Relaxed structures from a DFT study of SiCl2OCH(CH3)2 adsorbed on Si-terminated C49-TiSi2(021) (axes a < c < b)

They can include metastable forms and reference structures, such as a clean host or a free molecule. Learned potentials proposed many of the starting structures, and made any amorphous part.

A slab (C3Cl2H7OSi61Ti30), relaxed in rev-vdW-DF2 with the first 50 atoms held:
104
Lattice="11.7086 0 0 -1.6479 11.592 0 0 0 27.5" pbc="T T F"
Si 1.822 2.099 6
Si 10.859 4.418 6
Si 8.188 6.736 6
Si 5.517 9.055 6
Si 2.845 11.373 6
Si 8.806 2.053 6.371
Si 6.135 4.371 6.371
Si 3.464 6.689 6.371
Si 0.793 9.008 6.371
Si 9.83 11.326 6.371
Ti 7.108 0.096 7.026
Ti 4.437 2.414 7.026
Ti 1.766 4.732 7.026
Ti -0.906 7.051 7.026
Ti 8.132 9.369 7.026
Ti 11.299 2.226 7.299
Ti 8.627 4.544 7.299
Ti 5.956 6.863 7.299
Ti 3.285 9.181 7.299
Ti 0.614 11.499 7.299
Si 9.6 0.269 7.954
Si 6.929 2.587 7.954
Si 4.258 4.906 7.954
Si 1.586 7.224 7.954
Si -1.085 9.543 7.954
Si 4.876 0.222 8.325
Si 2.205 2.541 8.325
Si -0.466 4.859 8.325
Si 8.571 7.177 8.325
Si 5.9 9.496 8.325
Si 0.732 0.844 9.162
Si 9.77 3.162 9.162
Si 7.098 5.481 9.162
Si 4.427 7.799 9.162
Si 1.756 10.117 9.162
Si 7.717 0.797 9.533
Si 5.045 3.115 9.533
Si 2.374 5.434 9.533
Si -0.297 7.752 9.533
Si 8.74 10.07 9.533
Ti 3.347 1.158 10.188
Ti 0.676 3.477 10.188
Ti 9.713 5.795 10.188
Ti 7.042 8.114 10.188
Ti 4.371 10.432 10.188
Ti 10.209 0.97 10.46
Ti 7.538 3.289 10.46
Ti 4.866 5.607 10.46
Ti 2.195 7.926 10.46
Ti -0.476 10.244 10.46
Si 5.842 1.337 11.132
Si 3.172 3.654 11.133
Si 0.506 5.974 11.133
Si 6.867 10.616 11.131
Si 9.544 8.298 11.159
Si 1.147 1.319 11.512
Si 10.184 3.633 11.506
Si 7.48 5.92 11.481
Si 4.836 8.275 11.505
Si 2.167 10.597 11.51
Si 8.711 1.933 12.321
Si 6.027 4.247 12.327
Si 3.36 6.578 12.32
Si 0.698 8.897 12.314
Si 9.733 11.214 12.317
Si 3.924 1.823 12.804
Si 1.259 4.136 12.805
Si 4.94 11.107 12.798
Si 10.316 6.449 12.856
Si 7.606 8.805 12.851
Ti 11.248 2.172 13.329
Ti 8.578 4.459 13.306
Ti 5.878 6.801 13.306
Ti 3.242 9.124 13.322
Ti 0.565 11.445 13.337
Ti 6.457 2.048 13.613
Ti 3.789 4.363 13.613
Ti 1.118 6.683 13.616
Ti 10.183 9.026 13.639
Ti 7.478 11.319 13.618
Si 8.368 6.956 14.225
Si 4.787 0.132 14.366
Si 2.13 2.439 14.367
Si -0.521 4.727 14.374
Si 5.77 9.425 14.361
Si 8.883 2.15 14.636
Si 6.229 4.48 14.641
Si 3.55 6.781 14.636
Si 0.914 9.104 14.617
Si 9.902 11.446 14.624
Si 8.744 7.366 16.488
O 9.97 8.443 16.665
H -0.582 10.806 17.321
Cl 9.204 5.603 17.497
Cl 7.063 8.088 17.479
H 0.87 8.703 17.452
H 9.43 10.743 17.89
H 0.155 7.175 18.032
C -1.227 8.848 17.983
C -1.262 10.363 18.066
C 0.162 8.264 18.172
H 9.801 8.428 18.745
H -0.935 10.69 19.064
H 0.525 8.486 19.186

A slab (C3Cl2H7OSi61Ti30), relaxed in rev-vdW-DF2 with the first 50 atoms held:
104
Lattice="11.7086 0 0 -1.6479 11.592 0 0 0 27.5" pbc="T T F"
Si 1.822 2.099 6
Si 10.859 4.418 6
Si 8.188 6.736 6
Si 5.517 9.055 6
Si 2.845 11.373 6
Si 8.806 2.053 6.371
Si 6.135 4.371 6.371
Si 3.464 6.689 6.371
Si 0.793 9.008 6.371
Si 9.83 11.326 6.371
Ti 7.108 0.096 7.026
Ti 4.437 2.414 7.026
Ti 1.766 4.732 7.026
Ti -0.906 7.051 7.026
Ti 8.132 9.369 7.026
Ti 11.299 2.226 7.299
Ti 8.627 4.544 7.299
Ti 5.956 6.863 7.299
Ti 3.285 9.181 7.299
Ti 0.614 11.499 7.299
Si 9.6 0.269 7.954
Si 6.929 2.587 7.954
Si 4.258 4.906 7.954
Si 1.586 7.224 7.954
Si -1.085 9.543 7.954
Si 4.876 0.222 8.325
Si 2.205 2.541 8.325
Si -0.466 4.859 8.325
Si 8.571 7.177 8.325
Si 5.9 9.496 8.325
Si 0.732 0.844 9.162
Si 9.77 3.162 9.162
Si 7.098 5.481 9.162
Si 4.427 7.799 9.162
Si 1.756 10.117 9.162
Si 7.717 0.797 9.533
Si 5.045 3.115 9.533
Si 2.374 5.434 9.533
Si -0.297 7.752 9.533
Si 8.74 10.07 9.533
Ti 3.347 1.158 10.188
Ti 0.676 3.477 10.188
Ti 9.713 5.795 10.188
Ti 7.042 8.114 10.188
Ti 4.371 10.432 10.188
Ti 10.209 0.97 10.46
Ti 7.538 3.289 10.46
Ti 4.866 5.607 10.46
Ti 2.195 7.926 10.46
Ti -0.476 10.244 10.46
Si 3.173 3.658 11.134
Si 0.499 5.974 11.132
Si 9.539 8.29 11.132
Si 6.87 10.612 11.134
Si 5.853 1.348 11.179
Si 1.142 1.32 11.498
Si 10.175 3.635 11.507
Si 7.509 5.948 11.507
Si 4.841 8.271 11.499
Si 2.133 10.552 11.476
Si 8.695 1.937 12.323
Si 6.037 4.244 12.323
Si 3.367 6.568 12.316
Si 0.681 8.879 12.326
Si 9.723 11.213 12.316
Si 1.247 4.152 12.798
Si 10.288 6.458 12.804
Si 7.63 8.774 12.798
Si 3.915 1.847 12.866
Si 4.972 11.091 12.866
Ti 11.265 2.167 13.308
Ti 8.578 4.487 13.335
Ti 5.903 6.821 13.308
Ti 3.236 9.084 13.295
Ti 0.524 11.438 13.294
Ti 3.783 4.371 13.617
Ti 1.113 6.685 13.612
Ti 10.156 8.998 13.612
Ti 7.49 11.315 13.617
Ti 6.484 2.074 13.755
Si 2.988 11.539 14.206
Si 2.073 2.474 14.366
Si -0.557 4.766 14.367
Si 8.491 7.075 14.367
Si 5.852 9.356 14.367
Si 8.979 2.153 14.615
Si 6.211 4.554 14.616
Si 3.542 6.79 14.631
Si 0.893 9.124 14.639
Si 9.919 11.418 14.631
O 6.198 1.737 16.261
Si 5.107 0.492 16.398
H 7.504 3.224 16.7
C 6.896 2.53 17.302
H 8.453 1.025 17.486
Cl 3.428 1.06 17.478
H 5.204 3.878 17.496
Cl 4.238 10.493 17.48
C 7.822 1.656 18.129
C 5.913 3.332 18.135
H 8.48 2.308 18.724
H 6.477 4.066 18.731
H 7.264 1.01 18.819
H 5.345 2.693 18.824

A slab (C3Cl2H7OSi61Ti30), relaxed in rev-vdW-DF2 with the first 50 atoms held:
104
Lattice="11.7086 0 0 -1.6479 11.592 0 0 0 27.5" pbc="T T F"
Si 1.822 2.099 6
Si 10.859 4.418 6
Si 8.188 6.736 6
Si 5.517 9.055 6
Si 2.845 11.373 6
Si 8.806 2.053 6.371
Si 6.135 4.371 6.371
Si 3.464 6.689 6.371
Si 0.793 9.008 6.371
Si 9.83 11.326 6.371
Ti 7.108 0.096 7.026
Ti 4.437 2.414 7.026
Ti 1.766 4.732 7.026
Ti -0.906 7.051 7.026
Ti 8.132 9.369 7.026
Ti 11.299 2.226 7.299
Ti 8.627 4.544 7.299
Ti 5.956 6.863 7.299
Ti 3.285 9.181 7.299
Ti 0.614 11.499 7.299
Si 9.6 0.269 7.954
Si 6.929 2.587 7.954
Si 4.258 4.906 7.954
Si 1.586 7.224 7.954
Si -1.085 9.543 7.954
Si 4.876 0.222 8.325
Si 2.205 2.541 8.325
Si -0.466 4.859 8.325
Si 8.571 7.177 8.325
Si 5.9 9.496 8.325
Si 0.732 0.844 9.162
Si 9.77 3.162 9.162
Si 7.098 5.481 9.162
Si 4.427 7.799 9.162
Si 1.756 10.117 9.162
Si 7.717 0.797 9.533
Si 5.045 3.115 9.533
Si 2.374 5.434 9.533
Si -0.297 7.752 9.533
Si 8.74 10.07 9.533
Ti 3.347 1.158 10.188
Ti 0.676 3.477 10.188
Ti 9.713 5.795 10.188
Ti 7.042 8.114 10.188
Ti 4.371 10.432 10.188
Ti 10.209 0.97 10.46
Ti 7.538 3.289 10.46
Ti 4.866 5.607 10.46
Ti 2.195 7.926 10.46
Ti -0.476 10.244 10.46
Si 5.842 1.338 11.132
Si 3.171 3.654 11.133
Si 0.506 5.974 11.133
Si 6.867 10.616 11.131
Si 9.544 8.297 11.158
Si 1.146 1.319 11.512
Si 10.185 3.632 11.507
Si 7.48 5.92 11.481
Si 4.836 8.275 11.505
Si 2.168 10.597 11.509
Si 8.712 1.933 12.321
Si 6.027 4.247 12.327
Si 3.36 6.578 12.32
Si 0.7 8.898 12.313
Si 9.734 11.214 12.319
Si 3.924 1.824 12.804
Si 1.258 4.137 12.806
Si 7.607 8.805 12.85
Si 4.94 11.108 12.797
Si 10.316 6.449 12.856
Ti 11.248 2.171 13.331
Ti 8.578 4.459 13.306
Ti 5.878 6.801 13.306
Ti 3.244 9.125 13.321
Ti 0.566 11.446 13.336
Ti 6.458 2.049 13.613
Ti 3.788 4.363 13.613
Ti 1.118 6.683 13.616
Ti 10.186 9.023 13.635
Ti 7.478 11.319 13.619
Si 8.367 6.958 14.227
Si 4.787 0.133 14.366
Si 2.13 2.439 14.367
Si -0.523 4.728 14.376
Si 5.769 9.424 14.36
Si 8.884 2.149 14.636
Si 6.229 4.48 14.641
Si 3.55 6.781 14.636
Si 0.917 9.106 14.615
Si 9.903 11.442 14.628
Si 8.749 7.356 16.491
O 10.043 8.35 16.666
H -0.292 10.593 17.285
H 0.961 8.35 17.415
Cl 9.088 5.566 17.501
Cl 7.119 8.19 17.478
H 9.737 10.693 17.892
H 0.109 6.908 18.028
C -1.103 8.709 17.976
C -0.992 10.22 18.049
C 0.225 7.993 18.152
H 9.896 8.36 18.748
H -0.613 10.52 19.037
H 0.624 8.19 19.159

A slab (C3Cl2H7OSi61Ti30), relaxed in rev-vdW-DF2 with the first 50 atoms held:
104
Lattice="11.7086 0 0 -1.6479 11.592 0 0 0 27.5" pbc="T T F"
Si 1.822 2.099 6
Si 10.859 4.418 6
Si 8.188 6.736 6
Si 5.517 9.055 6
Si 2.845 11.373 6
Si 8.806 2.053 6.371
Si 6.135 4.371 6.371
Si 3.464 6.689 6.371
Si 0.793 9.008 6.371
Si 9.83 11.326 6.371
Ti 7.108 0.096 7.026
Ti 4.437 2.414 7.026
Ti 1.766 4.732 7.026
Ti -0.906 7.051 7.026
Ti 8.132 9.369 7.026
Ti 11.299 2.226 7.299
Ti 8.627 4.544 7.299
Ti 5.956 6.863 7.299
Ti 3.285 9.181 7.299
Ti 0.614 11.499 7.299
Si 9.6 0.269 7.954
Si 6.929 2.587 7.954
Si 4.258 4.906 7.954
Si 1.586 7.224 7.954
Si -1.085 9.543 7.954
Si 4.876 0.222 8.325
Si 2.205 2.541 8.325
Si -0.466 4.859 8.325
Si 8.571 7.177 8.325
Si 5.9 9.496 8.325
Si 0.732 0.844 9.162
Si 9.77 3.162 9.162
Si 7.098 5.481 9.162
Si 4.427 7.799 9.162
Si 1.756 10.117 9.162
Si 7.717 0.797 9.533
Si 5.045 3.115 9.533
Si 2.374 5.434 9.533
Si -0.297 7.752 9.533
Si 8.74 10.07 9.533
Ti 3.347 1.158 10.188
Ti 0.676 3.477 10.188
Ti 9.713 5.795 10.188
Ti 7.042 8.114 10.188
Ti 4.371 10.432 10.188
Ti 10.209 0.97 10.46
Ti 7.538 3.289 10.46
Ti 4.866 5.607 10.46
Ti 2.195 7.926 10.46
Ti -0.476 10.244 10.46
Si 5.845 1.336 11.132
Si 3.178 3.656 11.131
Si 9.539 8.297 11.133
Si 6.866 10.609 11.133
Si 0.505 5.98 11.158
Si 1.146 1.316 11.505
Si 10.151 3.602 11.481
Si 7.505 5.958 11.507
Si 4.839 8.276 11.512
Si 2.173 10.593 11.509
Si 8.699 1.928 12.327
Si 6.03 4.26 12.321
Si 3.367 6.578 12.32
Si 0.697 8.9 12.313
Si 9.735 11.207 12.32
Si 3.936 1.817 12.797
Si 1.281 4.133 12.85
Si 7.613 8.783 12.806
Si 4.948 11.097 12.804
Si 10.275 6.484 12.856
Ti 11.249 2.14 13.306
Ti 8.55 4.483 13.306
Ti 5.909 6.804 13.331
Ti 3.238 9.127 13.336
Ti 0.564 11.45 13.321
Ti 6.462 2.045 13.613
Ti 3.787 4.359 13.62
Ti 1.133 6.717 13.634
Ti 10.154 9.002 13.616
Ti 7.481 11.32 13.613
Si -0.654 4.626 14.227
Si 4.8 0.121 14.366
Si 2.152 2.401 14.36
Si 8.449 7.103 14.376
Si 5.809 9.407 14.367
Si 8.902 2.161 14.641
Si 6.22 4.461 14.636
Si 3.567 6.779 14.629
Si 0.872 9.144 14.616
Si 9.908 11.424 14.636
Si -0.322 5.055 16.494
O 0.47 6.48 16.673
H 2.494 8.154 17.301
H 0.093 9.077 17.419
Cl 0.741 3.564 17.48
Cl 9.563 5.123 17.5
H 2.826 6.506 17.911
C 0.739 7.087 17.985
H 10.493 8.03 18.03
C 2.219 7.409 18.064
C -0.158 8.3 18.157
H 0.49 6.335 18.756
H 2.459 7.827 19.053
H -0.023 8.724 19.163

A slab (C3Cl2H7OSi61Ti30), relaxed in rev-vdW-DF2 with the first 50 atoms held:
104
Lattice="11.7086 0 0 -1.6479 11.592 0 0 0 27.5" pbc="T T F"
Si 1.822 2.099 6
Si 10.859 4.418 6
Si 8.188 6.736 6
Si 5.517 9.055 6
Si 2.845 11.373 6
Si 8.806 2.053 6.371
Si 6.135 4.371 6.371
Si 3.464 6.689 6.371
Si 0.793 9.008 6.371
Si 9.83 11.326 6.371
Ti 7.108 0.096 7.026
Ti 4.437 2.414 7.026
Ti 1.766 4.732 7.026
Ti -0.906 7.051 7.026
Ti 8.132 9.369 7.026
Ti 11.299 2.226 7.299
Ti 8.627 4.544 7.299
Ti 5.956 6.863 7.299
Ti 3.285 9.181 7.299
Ti 0.614 11.499 7.299
Si 9.6 0.269 7.954
Si 6.929 2.587 7.954
Si 4.258 4.906 7.954
Si 1.586 7.224 7.954
Si -1.085 9.543 7.954
Si 4.876 0.222 8.325
Si 2.205 2.541 8.325
Si -0.466 4.859 8.325
Si 8.571 7.177 8.325
Si 5.9 9.496 8.325
Si 0.732 0.844 9.162
Si 9.77 3.162 9.162
Si 7.098 5.481 9.162
Si 4.427 7.799 9.162
Si 1.756 10.117 9.162
Si 7.717 0.797 9.533
Si 5.045 3.115 9.533
Si 2.374 5.434 9.533
Si -0.297 7.752 9.533
Si 8.74 10.07 9.533
Ti 3.347 1.158 10.188
Ti 0.676 3.477 10.188
Ti 9.713 5.795 10.188
Ti 7.042 8.114 10.188
Ti 4.371 10.432 10.188
Ti 10.209 0.97 10.46
Ti 7.538 3.289 10.46
Ti 4.866 5.607 10.46
Ti 2.195 7.926 10.46
Ti -0.476 10.244 10.46
Si 5.833 1.337 11.138
Si 3.175 3.651 11.141
Si 0.497 5.983 11.137
Si 9.536 8.288 11.131
Si 6.878 10.602 11.126
Si 1.157 1.313 11.531
Si 10.19 3.637 11.518
Si 7.513 5.957 11.515
Si 4.838 8.279 11.517
Si 2.154 10.606 11.534
Si 8.718 1.945 12.329
Si 6.039 4.259 12.322
Si 3.364 6.584 12.328
Si 0.692 8.911 12.323
Si 9.739 11.211 12.308
Si 3.917 1.835 12.843
Si 1.25 4.16 12.794
Si 10.284 6.454 12.815
Si 7.611 8.771 12.819
Si 4.981 11.087 12.752
Ti 11.257 2.171 13.346
Ti 8.574 4.483 13.331
Ti 5.905 6.798 13.334
Ti 3.236 9.136 13.337
Ti 0.557 11.46 13.469
Ti 6.464 2.037 13.614
Ti 3.785 4.374 13.622
Ti 1.104 6.726 13.625
Ti 10.153 8.985 13.58
Ti 7.495 11.314 13.611
Si 4.869 0.072 14.31
Si 2.087 2.503 14.389
Si -0.535 4.762 14.366
Si 8.479 7.074 14.359
Si 5.794 9.408 14.355
Si 8.89 2.142 14.645
Si 6.216 4.452 14.633
Si 3.542 6.793 14.642
Si 9.877 11.384 14.639
Si 0.806 9.066 14.737
Si 0.744 11.554 16.056
O 0.958 9.831 16.451
H -0.212 7.454 17.191
Cl 0.707 0.395 17.332
Cl 3.882 0.786 17.318
H 2.36 7.609 17.284
H -1.187 8.857 17.719
H 3.123 9.139 17.815
C 0.957 9.177 17.8
C -0.266 8.288 17.907
C 2.276 8.457 17.98
H 0.883 10.026 18.496
H -0.317 7.867 18.922
H 2.339 8.063 19.005
